Relaxed structures from a DFT study of Mo(C6H6)2 adsorbed on Mo(110), with half a layer of O in threefold hollows (2×1)

They can include metastable forms and reference structures, such as a clean host or a free molecule. Learned potentials proposed many of the starting structures, and made any amorphous part.

A slab (C12H12Mo65O8), relaxed in r2SCAN+rVV10 with the first 32 atoms held:
97
Lattice="10.8912 0 0 -3.6304 10.2683 0 0 0 29" pbc="T T F"
Mo 0.908 1.284 5
Mo 3.63 1.284 5
Mo 6.353 1.284 5
Mo 9.076 1.284 5
Mo 0 3.851 5
Mo 2.723 3.851 5
Mo 5.446 3.851 5
Mo 8.168 3.851 5
Mo -0.908 6.418 5
Mo 1.815 6.418 5
Mo 4.538 6.418 5
Mo 7.261 6.418 5
Mo -1.815 8.985 5
Mo 0.908 8.985 5
Mo 3.63 8.985 5
Mo 6.353 8.985 5
Mo 0 0 7.223
Mo 2.723 0 7.223
Mo 5.446 0 7.223
Mo 8.168 0 7.223
Mo -0.908 2.567 7.223
Mo 1.815 2.567 7.223
Mo 4.538 2.567 7.223
Mo 7.261 2.567 7.223
Mo -1.815 5.134 7.223
Mo 0.908 5.134 7.223
Mo 3.63 5.134 7.223
Mo 6.353 5.134 7.223
Mo -2.723 7.701 7.223
Mo 0 7.701 7.223
Mo 2.723 7.701 7.223
Mo 5.446 7.701 7.223
Mo 3.613 1.297 9.429
Mo 9.057 1.299 9.434
Mo 2.705 3.866 9.426
Mo 8.15 3.865 9.434
Mo 1.796 6.434 9.427
Mo 7.242 6.432 9.432
Mo 0.888 9.001 9.429
Mo 6.335 9 9.432
Mo 0.903 1.29 9.484
Mo 6.347 1.292 9.487
Mo -0.006 3.859 9.485
Mo 5.441 3.858 9.484
Mo -0.915 6.425 9.485
Mo 4.533 6.425 9.484
Mo -1.821 8.992 9.485
Mo 3.625 8.993 9.484
Mo 5.337 0.083 11.634
Mo 10.781 0.081 11.635
Mo 4.43 2.65 11.626
Mo 9.873 2.65 11.635
Mo 3.519 5.221 11.624
Mo 8.965 5.218 11.637
Mo 2.611 7.789 11.625
Mo 8.059 7.782 11.634
Mo 1.83 2.535 11.686
Mo 7.28 2.538 11.704
Mo 0.923 5.102 11.69
Mo 6.371 5.106 11.7
Mo 0.014 7.673 11.692
Mo 5.463 7.67 11.699
Mo -0.889 10.237 11.699
Mo 4.557 10.239 11.702
O 1.309 0.913 12.82
O 6.752 0.912 12.822
O 0.408 3.478 12.825
O 5.845 3.479 12.827
O -0.496 6.046 12.828
O 4.936 6.042 12.828
O -1.414 8.611 12.821
O 4.034 8.61 12.825
H 3.029 3.395 14.026
H 1.907 6.84 14.048
C 3.065 3.399 15.117
C 1.984 6.862 15.134
H 4.067 7.445 15.122
H 5.128 4.045 15.172
H 0.996 2.801 15.326
H -0.065 6.226 15.412
C 3.214 7.202 15.743
C 4.265 3.773 15.766
C 1.906 3.059 15.854
C 0.856 6.506 15.91
Mo 2.59 5.139 16.504
C 4.305 3.81 17.182
C 3.315 7.193 17.157
C 1.95 3.095 17.27
C 0.96 6.497 17.324
H 4.256 7.432 17.635
H 5.209 4.117 17.693
H 1.065 2.859 17.848
C 3.148 3.47 17.932
H 0.11 6.208 17.93
C 2.188 6.843 17.945
H 3.174 3.52 19.013
H 2.273 6.814 19.024

A slab (C12H12Mo65O8), relaxed in r2SCAN+rVV10 with the first 32 atoms held:
97
Lattice="10.8912 0 0 -3.6304 10.2683 0 0 0 29" pbc="T T F"
Mo 0.908 1.284 5
Mo 3.63 1.284 5
Mo 6.353 1.284 5
Mo 9.076 1.284 5
Mo 0 3.851 5
Mo 2.723 3.851 5
Mo 5.446 3.851 5
Mo 8.168 3.851 5
Mo -0.908 6.418 5
Mo 1.815 6.418 5
Mo 4.538 6.418 5
Mo 7.261 6.418 5
Mo -1.815 8.985 5
Mo 0.908 8.985 5
Mo 3.63 8.985 5
Mo 6.353 8.985 5
Mo 0 0 7.223
Mo 2.723 0 7.223
Mo 5.446 0 7.223
Mo 8.168 0 7.223
Mo -0.908 2.567 7.223
Mo 1.815 2.567 7.223
Mo 4.538 2.567 7.223
Mo 7.261 2.567 7.223
Mo -1.815 5.134 7.223
Mo 0.908 5.134 7.223
Mo 3.63 5.134 7.223
Mo 6.353 5.134 7.223
Mo -2.723 7.701 7.223
Mo 0 7.701 7.223
Mo 2.723 7.701 7.223
Mo 5.446 7.701 7.223
Mo 3.612 1.299 9.432
Mo 9.056 1.3 9.429
Mo 2.704 3.866 9.434
Mo 8.151 3.865 9.429
Mo 1.796 6.433 9.434
Mo 7.243 6.433 9.427
Mo 0.889 9 9.432
Mo 6.334 9.001 9.427
Mo 0.903 1.292 9.484
Mo 6.347 1.292 9.485
Mo -0.006 3.859 9.486
Mo 5.441 3.857 9.484
Mo -0.912 6.425 9.484
Mo 4.532 6.426 9.484
Mo -1.82 8.992 9.485
Mo 3.624 8.992 9.484
Mo 5.335 0.081 11.635
Mo 10.779 0.09 11.623
Mo 4.428 2.648 11.635
Mo 9.875 2.651 11.634
Mo 3.519 5.217 11.634
Mo 8.967 5.218 11.627
Mo 2.612 7.785 11.636
Mo 8.058 7.787 11.626
Mo 1.834 2.539 11.701
Mo 7.279 2.537 11.7
Mo 0.925 5.106 11.704
Mo 6.368 5.103 11.685
Mo 0.017 7.673 11.702
Mo 5.461 7.671 11.69
Mo -0.89 10.238 11.7
Mo 4.552 10.241 11.691
O 1.313 0.911 12.824
O 6.755 0.91 12.822
O 0.398 3.479 12.822
O 5.846 3.481 12.82
O -0.509 6.046 12.829
O 4.946 6.045 12.823
O -1.419 8.611 12.83
O 4.042 8.613 12.827
H 7.574 6.102 14.029
H 6.477 9.542 14.037
C 7.543 6.091 15.119
C 6.501 9.56 15.126
H 5.457 5.525 15.192
H -2.301 10.108 15.217
H -1.284 6.706 15.311
H 4.43 8.961 15.297
C 6.336 5.759 15.779
C -2.186 6.437 15.847
C 5.329 9.22 15.842
C -3.186 9.875 15.796
Mo 7.011 7.818 16.504
C 6.293 5.772 17.195
C -3.154 9.853 17.212
C -2.232 6.45 17.263
C 5.364 9.198 17.258
H 5.371 5.54 17.713
H -2.234 10.073 17.739
H -1.356 6.733 17.834
H 4.481 8.921 17.819
C 7.455 6.115 17.935
C 6.566 9.517 17.941
H 7.415 6.147 19.017
H 6.597 9.479 19.023

A slab (C12H12Mo65O8), relaxed in r2SCAN+rVV10 with the first 32 atoms held:
97
Lattice="10.8912 0 0 -3.6304 10.2683 0 0 0 29" pbc="T T F"
Mo 0.908 1.284 5
Mo 3.63 1.284 5
Mo 6.353 1.284 5
Mo 9.076 1.284 5
Mo 0 3.851 5
Mo 2.723 3.851 5
Mo 5.446 3.851 5
Mo 8.168 3.851 5
Mo -0.908 6.418 5
Mo 1.815 6.418 5
Mo 4.538 6.418 5
Mo 7.261 6.418 5
Mo -1.815 8.985 5
Mo 0.908 8.985 5
Mo 3.63 8.985 5
Mo 6.353 8.985 5
Mo 0 0 7.223
Mo 2.723 0 7.223
Mo 5.446 0 7.223
Mo 8.168 0 7.223
Mo -0.908 2.567 7.223
Mo 1.815 2.567 7.223
Mo 4.538 2.567 7.223
Mo 7.261 2.567 7.223
Mo -1.815 5.134 7.223
Mo 0.908 5.134 7.223
Mo 3.63 5.134 7.223
Mo 6.353 5.134 7.223
Mo -2.723 7.701 7.223
Mo 0 7.701 7.223
Mo 2.723 7.701 7.223
Mo 5.446 7.701 7.223
Mo 3.611 1.298 9.43
Mo 9.057 1.298 9.431
Mo 2.703 3.863 9.427
Mo 8.15 3.866 9.433
Mo 1.797 6.433 9.427
Mo 7.243 6.433 9.432
Mo 0.889 9.001 9.429
Mo 6.336 9 9.431
Mo 0.902 1.291 9.485
Mo 6.348 1.291 9.485
Mo -0.006 3.857 9.485
Mo 5.441 3.858 9.483
Mo -0.915 6.425 9.484
Mo 4.533 6.425 9.48
Mo -1.822 8.992 9.486
Mo 3.625 8.992 9.484
Mo 5.34 0.083 11.633
Mo 10.781 0.085 11.632
Mo 4.423 2.648 11.628
Mo 9.874 2.647 11.634
Mo 3.515 5.21 11.622
Mo 8.965 5.217 11.632
Mo 2.613 7.788 11.628
Mo 8.057 7.78 11.638
Mo 1.829 2.536 11.701
Mo 7.278 2.537 11.697
Mo 0.929 5.101 11.691
Mo 6.368 5.105 11.696
Mo 0.021 7.678 11.688
Mo 5.461 7.672 11.692
Mo -0.889 10.242 11.698
Mo 4.557 10.238 11.701
O 1.306 0.909 12.825
O 6.754 0.913 12.824
O 0.394 3.481 12.827
O 5.84 3.473 12.817
O 4.92 6.043 12.807
O -0.482 6.052 12.809
O -1.405 8.618 12.822
O 4.035 8.61 12.825
H -1.199 4.667 15.134
H -1.192 7.163 15.074
C 8.758 5.211 15.193
C -2.127 6.628 15.166
C 7.542 7.345 15.213
H 7.555 8.428 15.186
H 7.514 3.43 15.294
C 7.527 4.513 15.281
C 6.308 5.23 15.349
C 6.314 6.646 15.318
H 5.379 7.19 15.347
H 5.37 4.693 15.401
Mo 7.653 5.97 17.037
H -0.828 5.008 18.627
H -1.104 7.492 18.584
C -1.814 5.444 18.719
C -1.97 6.853 18.695
H 7.503 8.499 18.721
H 8.055 3.529 18.814
C 7.937 4.604 18.823
C 7.625 7.425 18.772
C 6.642 5.176 18.907
C 6.485 6.586 18.879
H 5.494 7.021 18.911
H 5.771 4.536 18.958

A slab (C12H12Mo65O8), relaxed in r2SCAN+rVV10 with the first 32 atoms held:
97
Lattice="10.8912 0 0 -3.6304 10.2683 0 0 0 29" pbc="T T F"
Mo 0.908 1.284 5
Mo 3.63 1.284 5
Mo 6.353 1.284 5
Mo 9.076 1.284 5
Mo 0 3.851 5
Mo 2.723 3.851 5
Mo 5.446 3.851 5
Mo 8.168 3.851 5
Mo -0.908 6.418 5
Mo 1.815 6.418 5
Mo 4.538 6.418 5
Mo 7.261 6.418 5
Mo -1.815 8.985 5
Mo 0.908 8.985 5
Mo 3.63 8.985 5
Mo 6.353 8.985 5
Mo 0 0 7.223
Mo 2.723 0 7.223
Mo 5.446 0 7.223
Mo 8.168 0 7.223
Mo -0.908 2.567 7.223
Mo 1.815 2.567 7.223
Mo 4.538 2.567 7.223
Mo 7.261 2.567 7.223
Mo -1.815 5.134 7.223
Mo 0.908 5.134 7.223
Mo 3.63 5.134 7.223
Mo 6.353 5.134 7.223
Mo -2.723 7.701 7.223
Mo 0 7.701 7.223
Mo 2.723 7.701 7.223
Mo 5.446 7.701 7.223
Mo 3.609 1.298 9.415
Mo 9.058 1.302 9.431
Mo 5.429 3.841 9.435
Mo 2.704 3.873 9.438
Mo 8.155 3.863 9.445
Mo 1.798 6.433 9.417
Mo 0.896 9.002 9.421
Mo 6.346 8.995 9.437
Mo 0.901 1.295 9.483
Mo 6.348 1.287 9.477
Mo -0.011 3.864 9.491
Mo -0.915 6.434 9.511
Mo 4.527 6.411 9.478
Mo 7.255 6.432 9.462
Mo -1.809 9.006 9.468
Mo 3.625 8.993 9.471
Mo 5.345 0.083 11.625
Mo 10.787 0.077 11.623
Mo 4.42 2.628 11.584
Mo 9.87 2.671 11.636
Mo 3.524 5.265 11.63
Mo 2.631 7.781 11.62
Mo 1.826 2.534 11.7
Mo 7.287 2.514 11.7
Mo 6.349 5.038 11.667
Mo 0.93 5.113 11.692
Mo 0.027 7.676 11.676
Mo 5.429 7.698 11.692
Mo 8.069 7.76 11.736
Mo -0.891 10.244 11.658
Mo 4.562 10.226 11.694
Mo 8.952 5.231 11.79
O 1.303 0.896 12.813
O 6.748 0.887 12.816
O 5.805 3.372 12.8
O 0.406 3.483 12.817
O 4.023 8.614 12.839
O -1.311 8.667 12.827
O 5.066 6.031 12.939
O -0.406 6.064 12.869
Mo 6.989 6.423 13.69
H 4.456 4.282 14.513
H -1.146 7.382 14.736
H -2.89 9.131 14.818
C 3.449 4.155 14.89
H 3.002 6.26 14.884
H 3.609 2.013 14.978
C 2.632 5.264 15.107
C -2.135 7.126 15.083
C 7.754 8.116 15.099
C 2.973 2.873 15.159
H -1.688 5.014 15.241
C 8.44 5.773 15.346
C 6.429 7.774 15.499
H 5.646 8.521 15.502
C 1.349 5.09 15.619
C 1.689 2.702 15.663
C 7.13 5.437 15.789
H 0.713 5.951 15.789
H 1.313 1.706 15.859
C 0.885 3.811 15.904
C 6.153 6.448 15.895
H 6.87 4.408 16.001
H 5.14 6.173 16.163
H -0.112 3.669 16.306

A slab (C12H12Mo65O8, net moment 0.5 μB), relaxed in r2SCAN+rVV10 with the first 32 atoms held:
97
Lattice="10.8912 0 0 -3.6304 10.2683 0 0 0 29" pbc="T T F"
Mo 0.908 1.284 5
Mo 3.63 1.284 5
Mo 6.353 1.284 5
Mo 9.076 1.284 5
Mo 0 3.851 5
Mo 2.723 3.851 5
Mo 5.446 3.851 5
Mo 8.168 3.851 5
Mo -0.908 6.418 5
Mo 1.815 6.418 5
Mo 4.538 6.418 5
Mo 7.261 6.418 5
Mo -1.815 8.985 5
Mo 0.908 8.985 5
Mo 3.63 8.985 5
Mo 6.353 8.985 5
Mo 0 0 7.223
Mo 2.723 0 7.223
Mo 5.446 0 7.223
Mo 8.168 0 7.223
Mo -0.908 2.567 7.223
Mo 1.815 2.567 7.223
Mo 4.538 2.567 7.223
Mo 7.261 2.567 7.223
Mo -1.815 5.134 7.223
Mo 0.908 5.134 7.223
Mo 3.63 5.134 7.223
Mo 6.353 5.134 7.223
Mo -2.723 7.701 7.223
Mo 0 7.701 7.223
Mo 2.723 7.701 7.223
Mo 5.446 7.701 7.223
Mo 3.612 1.299 9.434
Mo 9.056 1.301 9.428
Mo 2.704 3.866 9.435
Mo 8.151 3.864 9.429
Mo 1.797 6.433 9.435
Mo 7.243 6.433 9.425
Mo 0.889 9 9.433
Mo 6.333 9.002 9.426
Mo 0.903 1.292 9.484
Mo 6.347 1.291 9.486
Mo -0.005 3.859 9.487
Mo 5.441 3.858 9.485
Mo -0.911 6.425 9.483
Mo 4.532 6.426 9.485
Mo -1.819 8.992 9.484
Mo 3.623 8.992 9.485
Mo 5.335 0.081 11.636
Mo 10.779 0.091 11.621
Mo 4.428 2.648 11.637
Mo 9.875 2.651 11.635
Mo 3.52 5.218 11.637
Mo 8.967 5.219 11.623
Mo 2.613 7.787 11.638
Mo 8.057 7.789 11.621
Mo 1.833 2.537 11.704
Mo 7.279 2.537 11.701
Mo 0.926 5.106 11.705
Mo 6.367 5.102 11.683
Mo 0.017 7.673 11.702
Mo 5.461 7.669 11.688
Mo -0.892 10.236 11.7
Mo 4.551 10.24 11.691
O 1.31 0.907 12.828
O 6.755 0.91 12.824
O 0.398 3.478 12.825
O 5.848 3.482 12.824
O -0.508 6.044 12.83
O 4.951 6.045 12.829
O -1.419 8.607 12.833
O 4.046 8.612 12.832
H 7.625 6.066 14.024
H 6.487 9.381 14.047
C 7.646 6.034 15.113
C 6.528 9.428 15.133
H -1.194 6.704 15.218
H -2.293 10.048 15.171
H 5.581 5.411 15.269
H 4.486 8.756 15.357
C 6.478 5.661 15.821
C -2.062 6.404 15.793
C -3.158 9.798 15.773
C 5.384 9.061 15.881
Mo 7.125 7.732 16.532
C 6.497 5.66 17.238
C -2.047 6.404 17.21
C -3.098 9.806 17.19
C 5.448 9.067 17.297
H -1.156 6.709 17.744
H -2.176 10.069 17.693
H 5.605 5.401 17.793
C 7.679 6.031 17.931
H 4.587 8.766 17.881
C 6.651 9.442 17.95
H 7.685 6.053 19.014
H 6.706 9.426 19.031

A slab (C12H12Mo65O8, net moment 0.5 μB), relaxed in rev-vdW-DF2 with the first 32 atoms held:
97
Lattice="10.9054 0 0 -3.6351 10.2817 0 0 0 29.0377" pbc="T T F"
Mo 0.909 1.286 5.007
Mo 3.635 1.286 5.007
Mo 6.361 1.286 5.007
Mo 9.088 1.286 5.007
Mo 0 3.856 5.007
Mo 2.727 3.856 5.007
Mo 5.453 3.856 5.007
Mo 8.179 3.856 5.007
Mo -0.909 6.426 5.007
Mo 1.817 6.426 5.007
Mo 4.544 6.426 5.007
Mo 7.27 6.426 5.007
Mo -1.817 8.997 5.007
Mo 0.909 8.997 5.007
Mo 3.635 8.997 5.007
Mo 6.361 8.997 5.007
Mo 0 0 7.232
Mo 2.727 0 7.232
Mo 5.453 0 7.232
Mo 8.179 0 7.232
Mo -0.909 2.57 7.232
Mo 1.817 2.57 7.232
Mo 4.544 2.57 7.232
Mo 7.27 2.57 7.232
Mo -1.817 5.141 7.232
Mo 0.909 5.141 7.232
Mo 3.635 5.141 7.232
Mo 6.361 5.141 7.232
Mo -2.727 7.711 7.232
Mo 0 7.711 7.232
Mo 2.727 7.711 7.232
Mo 5.453 7.711 7.232
Mo 3.615 1.302 9.444
Mo 9.066 1.304 9.439
Mo 2.706 3.872 9.445
Mo 8.16 3.871 9.441
Mo 1.797 6.443 9.445
Mo 7.25 6.443 9.437
Mo 0.889 9.013 9.443
Mo 6.34 9.014 9.437
Mo 0.903 1.294 9.495
Mo 6.354 1.293 9.498
Mo -0.007 3.864 9.499
Mo 5.446 3.863 9.496
Mo -0.914 6.434 9.496
Mo 4.536 6.435 9.496
Mo -1.823 9.004 9.495
Mo 3.626 9.004 9.496
Mo 10.79 0.096 11.636
Mo 8.974 5.233 11.641
Mo 8.064 7.806 11.638
Mo 5.338 0.088 11.651
Mo 1.826 2.548 11.711
Mo 7.279 2.547 11.711
Mo 4.43 2.659 11.651
Mo 9.883 2.661 11.65
Mo 0.917 5.12 11.715
Mo 6.367 5.116 11.696
Mo 3.52 5.231 11.65
Mo 0.007 7.689 11.712
Mo 5.459 7.687 11.698
Mo 2.611 7.803 11.652
Mo -0.901 10.257 11.709
Mo 4.548 10.26 11.7
O 1.316 0.914 12.85
O 6.767 0.915 12.847
O 0.401 3.487 12.848
O 5.857 3.49 12.846
O 4.955 6.057 12.85
O -0.507 6.057 12.855
O -1.418 8.624 12.856
O 4.051 8.627 12.854
H 7.517 6.167 14.115
H 6.427 9.503 14.11
C 7.511 6.141 15.212
C 6.473 9.558 15.203
H -2.331 10.117 15.229
H 5.413 5.586 15.325
H -1.311 6.745 15.364
H 4.399 8.954 15.441
C -3.209 9.898 15.839
C 6.313 5.81 15.899
C -2.21 6.474 15.921
C 5.316 9.237 15.961
Mo 7.018 7.86 16.623
C 6.301 5.812 17.322
C -2.225 6.477 17.344
C -3.144 9.918 17.26
C 5.384 9.258 17.382
H -2.205 10.156 17.76
H 5.381 5.582 17.861
H -1.329 6.754 17.9
C 7.484 6.145 18.043
H 4.509 8.992 17.976
C 6.606 9.599 18.03
H 7.467 6.168 19.133
H 6.663 9.594 19.119

A slab (C12H12Mo65O8, net moment 0.5 μB), relaxed in vdW-DF2 with the first 32 atoms held:
97
Lattice="11.1831 0 0 -3.7277 10.5435 0 0 0 29.7772" pbc="T T F"
Mo 0.932 1.318 5.134
Mo 3.727 1.318 5.134
Mo 6.523 1.318 5.134
Mo 9.319 1.318 5.134
Mo 0 3.954 5.134
Mo 2.796 3.954 5.134
Mo 5.592 3.954 5.134
Mo 8.387 3.954 5.134
Mo -0.932 6.59 5.134
Mo 1.864 6.59 5.134
Mo 4.66 6.59 5.134
Mo 7.456 6.59 5.134
Mo -1.864 9.226 5.134
Mo 0.932 9.226 5.134
Mo 3.727 9.226 5.134
Mo 6.523 9.226 5.134
Mo 0 0 7.417
Mo 2.796 0 7.417
Mo 5.592 0 7.417
Mo 8.387 0 7.417
Mo -0.932 2.636 7.417
Mo 1.864 2.636 7.417
Mo 4.66 2.636 7.417
Mo 7.456 2.636 7.417
Mo -1.864 5.272 7.417
Mo 0.932 5.272 7.417
Mo 3.727 5.272 7.417
Mo 6.523 5.272 7.417
Mo -2.796 7.907 7.417
Mo 0 7.907 7.417
Mo 2.796 7.907 7.417
Mo 5.592 7.907 7.417
Mo 0.929 1.327 9.74
Mo 3.707 1.335 9.687
Mo 6.519 1.326 9.741
Mo 9.297 1.337 9.679
Mo -0.002 3.962 9.742
Mo 2.775 3.971 9.688
Mo 5.588 3.96 9.74
Mo 8.368 3.969 9.68
Mo -0.934 6.597 9.739
Mo 1.843 6.607 9.688
Mo 4.655 6.598 9.741
Mo 7.435 6.607 9.676
Mo -1.866 9.233 9.739
Mo 0.911 9.242 9.686
Mo 3.723 9.233 9.74
Mo 6.501 9.244 9.676
Mo 11.051 0.097 11.931
Mo 10.121 2.725 11.948
Mo 9.19 5.362 11.934
Mo 8.256 8.002 11.931
Mo 5.459 0.086 11.951
Mo 1.894 2.596 12.02
Mo 7.486 2.596 12.015
Mo 4.528 2.722 11.952
Mo 0.962 5.234 12.022
Mo 6.55 5.231 11.997
Mo 3.596 5.361 11.952
Mo 0.028 7.87 12.018
Mo 5.618 7.867 12.001
Mo 2.664 7.997 11.953
Mo -0.904 10.502 12.019
Mo 4.684 10.506 12.002
O 6.939 0.922 13.147
O 0.41 3.559 13.149
O 6.008 3.565 13.147
O 1.343 0.918 13.155
O -0.523 6.195 13.154
O 5.087 6.195 13.153
O -1.458 8.825 13.156
O 4.154 8.832 13.155
H 7.897 6.363 14.537
H 6.438 9.777 14.571
C 7.867 6.323 15.619
H 1.051 0.005 15.725
H 5.824 5.588 15.681
C 6.47 9.799 15.652
H -1.295 7.08 15.841
H 4.454 9.027 15.859
C 6.683 5.88 16.273
C -3.53 10.234 16.313
C -2.178 6.737 16.365
C 5.334 9.366 16.391
Mo 7.171 8.047 17.057
C 6.639 5.85 17.697
C -3.484 10.235 17.737
C -2.224 6.709 17.79
C 5.382 9.367 17.815
H 5.741 5.525 18.206
H 1.141 0.009 18.251
H -1.369 7.033 18.368
H 4.529 9.029 18.388
C 7.776 6.264 18.455
C 6.564 9.803 18.488
H 7.738 6.252 19.536
H 6.603 9.795 19.569

A slab (C12H12Mo65O8), relaxed in rev-vdW-DF2 with the first 32 atoms held:
97
Lattice="10.9054 0 0 -3.6351 10.2817 0 0 0 29.0377" pbc="T T F"
Mo 0.909 1.286 5.007
Mo 3.635 1.286 5.007
Mo 6.361 1.286 5.007
Mo 9.088 1.286 5.007
Mo 0 3.856 5.007
Mo 2.727 3.856 5.007
Mo 5.453 3.856 5.007
Mo 8.179 3.856 5.007
Mo -0.909 6.426 5.007
Mo 1.817 6.426 5.007
Mo 4.544 6.426 5.007
Mo 7.27 6.426 5.007
Mo -1.817 8.997 5.007
Mo 0.909 8.997 5.007
Mo 3.635 8.997 5.007
Mo 6.361 8.997 5.007
Mo 0 0 7.232
Mo 2.727 0 7.232
Mo 5.453 0 7.232
Mo 8.179 0 7.232
Mo -0.909 2.57 7.232
Mo 1.817 2.57 7.232
Mo 4.544 2.57 7.232
Mo 7.27 2.57 7.232
Mo -1.817 5.141 7.232
Mo 0.909 5.141 7.232
Mo 3.635 5.141 7.232
Mo 6.361 5.141 7.232
Mo -2.727 7.711 7.232
Mo 0 7.711 7.232
Mo 2.727 7.711 7.232
Mo 5.453 7.711 7.232
Mo 3.612 1.3 9.426
Mo 9.069 1.305 9.443
Mo 5.438 3.848 9.447
Mo 2.706 3.878 9.449
Mo 1.799 6.442 9.428
Mo 0.895 9.015 9.433
Mo 6.353 9.007 9.449
Mo 0.9 1.298 9.494
Mo 6.355 1.289 9.49
Mo -0.013 3.869 9.502
Mo 8.164 3.871 9.458
Mo -0.918 6.441 9.524
Mo 4.531 6.421 9.489
Mo 7.262 6.442 9.474
Mo -1.814 9.016 9.48
Mo 3.629 9.004 9.483
Mo 5.348 0.09 11.639
Mo 10.798 0.084 11.636
Mo 4.422 2.64 11.599
Mo 3.525 5.276 11.645
Mo 2.63 7.798 11.637
Mo 1.82 2.541 11.709
Mo 7.287 2.526 11.711
Mo 9.879 2.683 11.653
Mo 0.926 5.123 11.702
Mo 6.349 5.055 11.679
Mo 0.021 7.69 11.687
Mo 5.429 7.712 11.704
Mo 4.56 10.246 11.705
Mo -0.899 10.263 11.669
Mo 8.962 5.247 11.806
Mo 8.079 7.777 11.75
O 1.309 0.898 12.836
O 6.761 0.893 12.841
O 5.814 3.386 12.826
O 0.414 3.49 12.842
O -0.406 6.072 12.893
O 4.03 8.629 12.863
O -1.309 8.678 12.851
O 5.066 6.042 12.963
Mo 6.983 6.447 13.723
H 4.449 4.294 14.6
H -1.144 7.35 14.79
H -2.845 9.167 14.79
H 3.691 1.975 15.041
C 3.443 4.121 14.987
H 2.91 6.218 15.014
C -2.156 7.135 15.126
C 7.774 8.16 15.094
C 3.018 2.813 15.238
C 2.582 5.197 15.227
H 9.128 5.003 15.368
C 8.384 5.798 15.43
H 5.664 8.649 15.444
C 6.427 7.872 15.479
C 1.736 2.582 15.74
C 1.303 4.964 15.737
H 1.396 1.56 15.92
C 7.05 5.515 15.852
H 0.63 5.804 15.923
C 6.099 6.564 15.908
C 0.884 3.658 15.996
H 6.752 4.494 16.09
H 5.065 6.327 16.166
H -0.118 3.472 16.39

A slab (C12H12Mo65O8), relaxed in vdW-DF2 with the first 32 atoms held:
97
Lattice="11.1831 0 0 -3.7277 10.5435 0 0 0 29.7772" pbc="T T F"
Mo 0.932 1.318 5.134
Mo 3.727 1.318 5.134
Mo 6.523 1.318 5.134
Mo 9.319 1.318 5.134
Mo 0 3.954 5.134
Mo 2.796 3.954 5.134
Mo 5.592 3.954 5.134
Mo 8.387 3.954 5.134
Mo -0.932 6.59 5.134
Mo 1.864 6.59 5.134
Mo 4.66 6.59 5.134
Mo 7.456 6.59 5.134
Mo -1.864 9.226 5.134
Mo 0.932 9.226 5.134
Mo 3.727 9.226 5.134
Mo 6.523 9.226 5.134
Mo 0 0 7.417
Mo 2.796 0 7.417
Mo 5.592 0 7.417
Mo 8.387 0 7.417
Mo -0.932 2.636 7.417
Mo 1.864 2.636 7.417
Mo 4.66 2.636 7.417
Mo 7.456 2.636 7.417
Mo -1.864 5.272 7.417
Mo 0.932 5.272 7.417
Mo 3.727 5.272 7.417
Mo 6.523 5.272 7.417
Mo -2.796 7.907 7.417
Mo 0 7.907 7.417
Mo 2.796 7.907 7.417
Mo 5.592 7.907 7.417
Mo 0.927 1.331 9.739
Mo 3.703 1.334 9.664
Mo 6.52 1.321 9.732
Mo 9.299 1.34 9.687
Mo 5.576 3.943 9.685
Mo -0.012 3.969 9.746
Mo 2.778 3.98 9.691
Mo 8.371 3.967 9.697
Mo 1.844 6.607 9.666
Mo 4.652 6.584 9.735
Mo 7.448 6.605 9.722
Mo -1.853 9.249 9.719
Mo 0.92 9.246 9.675
Mo 3.725 9.235 9.727
Mo 6.518 9.236 9.692
Mo -0.938 6.609 9.767
Mo 5.468 0.096 11.935
Mo 11.06 0.081 11.937
Mo 4.521 2.699 11.893
Mo 3.605 5.426 11.938
Mo 2.688 7.986 11.938
Mo 1.887 2.59 12.009
Mo 7.489 2.581 12.014
Mo 10.117 2.753 11.954
Mo 0.969 5.242 12.003
Mo 6.533 5.173 11.996
Mo 0.036 7.87 11.987
Mo 5.574 7.907 12.001
Mo -0.904 10.506 11.973
Mo 4.694 10.497 12.009
Mo 9.179 5.364 12.103
Mo 8.26 7.957 12.067
O 1.34 0.909 13.137
O 6.931 0.906 13.139
O 5.949 3.462 13.121
O 0.43 3.563 13.142
O -0.413 6.21 13.196
O 4.125 8.84 13.167
O -1.343 8.881 13.155
O 5.217 6.199 13.288
Mo 7.178 6.619 14.057
H 4.591 4.33 15.164
H -1.175 7.49 15.232
H -2.848 9.322 15.331
C 3.576 4.221 15.523
H 3.158 6.341 15.504
H 3.682 2.069 15.604
C -2.176 7.28 15.575
C 8.046 8.318 15.61
C 2.767 5.351 15.713
C 3.059 2.941 15.766
H 9.359 5.146 15.783
C 8.63 5.94 15.865
C 6.707 8.036 16.019
H 5.965 8.823 16.041
C 1.739 2.791 16.204
C 1.447 5.199 16.159
C 7.302 5.662 16.305
H 0.82 6.072 16.297
H 1.333 1.8 16.37
C 0.936 3.92 16.406
C 6.36 6.717 16.399
H 7.005 4.649 16.536
H -0.087 3.799 16.742
H 5.341 6.494 16.688
